Relaxed structures from a DFT study of H2 adsorbed on Ru(0001) precovered with 1.3 cymene per nm²

They can include metastable forms and reference structures, such as a clean host or a free molecule. Learned potentials proposed many of the starting structures, and made any amorphous part.

A slab (C20H30Ru100), relaxed in rev-vdW-DF2 with the first 50 atoms held:
150
Lattice="13.5531 0 0 -6.7765 11.7373 0 0 0 27.5" pbc="T T F"
Ru 0 1.565 6
Ru 2.711 1.565 6
Ru 5.421 1.565 6
Ru 8.132 1.565 6
Ru 10.842 1.565 6
Ru -1.355 3.912 6
Ru 1.355 3.912 6
Ru 4.066 3.912 6
Ru 6.777 3.912 6
Ru 9.487 3.912 6
Ru -2.711 6.26 6
Ru 0 6.26 6
Ru 2.711 6.26 6
Ru 5.421 6.26 6
Ru 8.132 6.26 6
Ru -4.066 8.607 6
Ru -1.355 8.607 6
Ru 1.355 8.607 6
Ru 4.066 8.607 6
Ru 6.776 8.607 6
Ru -5.421 10.955 6
Ru -2.711 10.955 6
Ru 0 10.955 6
Ru 2.711 10.955 6
Ru 5.421 10.955 6
Ru 1.355 0.782 8.138
Ru 4.066 0.782 8.138
Ru 6.777 0.782 8.138
Ru 9.487 0.782 8.138
Ru 12.198 0.782 8.138
Ru 0 3.13 8.138
Ru 2.711 3.13 8.138
Ru 5.421 3.13 8.138
Ru 8.132 3.13 8.138
Ru 10.843 3.13 8.138
Ru -1.355 5.477 8.138
Ru 1.355 5.477 8.138
Ru 4.066 5.477 8.138
Ru 6.777 5.477 8.138
Ru 9.487 5.477 8.138
Ru -2.711 7.825 8.138
Ru 0 7.825 8.138
Ru 2.711 7.825 8.138
Ru 5.421 7.825 8.138
Ru 8.132 7.825 8.138
Ru -4.066 10.172 8.138
Ru -1.355 10.172 8.138
Ru 1.355 10.172 8.138
Ru 4.066 10.172 8.138
Ru 6.777 10.172 8.138
Ru 1.357 3.915 10.249
Ru 0.007 1.565 10.277
Ru 2.707 1.567 10.287
Ru 5.425 1.563 10.273
Ru 8.139 1.563 10.27
Ru 10.848 1.567 10.271
Ru -1.351 3.916 10.277
Ru 4.069 3.913 10.278
Ru 6.777 3.912 10.261
Ru 9.486 3.914 10.278
Ru -2.712 6.257 10.285
Ru 0.002 6.258 10.289
Ru 2.712 6.262 10.28
Ru 5.428 6.263 10.283
Ru 8.131 6.259 10.271
Ru -4.065 8.61 10.265
Ru -1.348 8.614 10.279
Ru 1.354 8.614 10.272
Ru 4.066 8.609 10.262
Ru 6.775 8.605 10.274
Ru -5.418 10.953 10.288
Ru -2.703 10.954 10.279
Ru 0 10.954 10.251
Ru 2.711 10.957 10.271
Ru 5.422 10.955 10.279
Ru 12.173 0.747 12.326
Ru 4.06 0.772 12.347
Ru 9.534 0.803 12.328
Ru 5.458 3.146 12.319
Ru 10.798 3.128 12.326
Ru 8.128 3.164 12.33
Ru 6.799 5.471 12.336
Ru 9.482 5.462 12.337
Ru -2.737 7.791 12.33
Ru -0.004 7.819 12.336
Ru 5.427 7.844 12.336
Ru 8.121 7.82 12.334
Ru 2.733 7.853 12.321
Ru -4.111 10.164 12.334
Ru 4.095 10.15 12.333
Ru 6.766 10.172 12.342
Ru 1.356 0.728 12.356
Ru 6.793 0.816 12.374
Ru -0.043 3.103 12.416
Ru 2.742 3.111 12.362
Ru -1.4 5.493 12.35
Ru 1.359 5.511 12.368
Ru 4.112 5.502 12.358
Ru 1.378 10.169 12.379
Ru -1.405 10.128 12.461
H 4.438 5.697 14.227
C 1.242 2.446 14.413
C 0.011 4.555 14.413
C -1.444 11.637 14.355
C 6.585 0.626 14.529
C 2.503 3.162 14.523
C 1.255 5.3 14.532
C -0.263 9.504 14.464
C 1.021 10.198 14.537
H 4.411 0.469 14.597
C -0.029 3.118 14.558
C 2.511 4.601 14.616
H -2.641 7.622 14.57
C -1.519 10.205 14.597
C 1.031 11.632 14.649
H 1.265 1.377 14.685
H -0.909 5.102 14.686
H -0.251 8.439 14.742
H -3.629 9.981 14.858
H 9.946 0.12 14.988
H 12.325 1.386 15.049
H 6.546 1.634 14.954
H 3.337 2.608 14.954
H 11.426 2.927 15.047
H 1.183 6.303 14.95
H 1.859 9.657 14.987
H 9.011 1.641 15.123
C 3.76 5.328 15.094
H 2.938 7.355 15.201
C 8.987 0.557 15.312
C -1.159 2.459 15.301
H 5.11 3.613 15.254
C -2.702 9.671 15.396
C -2.726 8.156 15.544
C 3.472 6.632 15.841
C 4.729 4.438 15.878
H -3.674 7.824 15.991
H 4.422 7.106 16.128
H 5.603 5.03 16.187
H -1.898 7.796 16.179
H 8.905 0.401 16.405
H -1.007 2.548 16.394
H -2.783 11.422 16.726
H 4.246 4.021 16.776
H 2.878 6.446 16.751
C -2.73 10.325 16.79
H -3.603 9.974 17.359
H -1.822 10.061 17.357
H 0.084 5.058 17.771
H 0.137 5.372 18.451
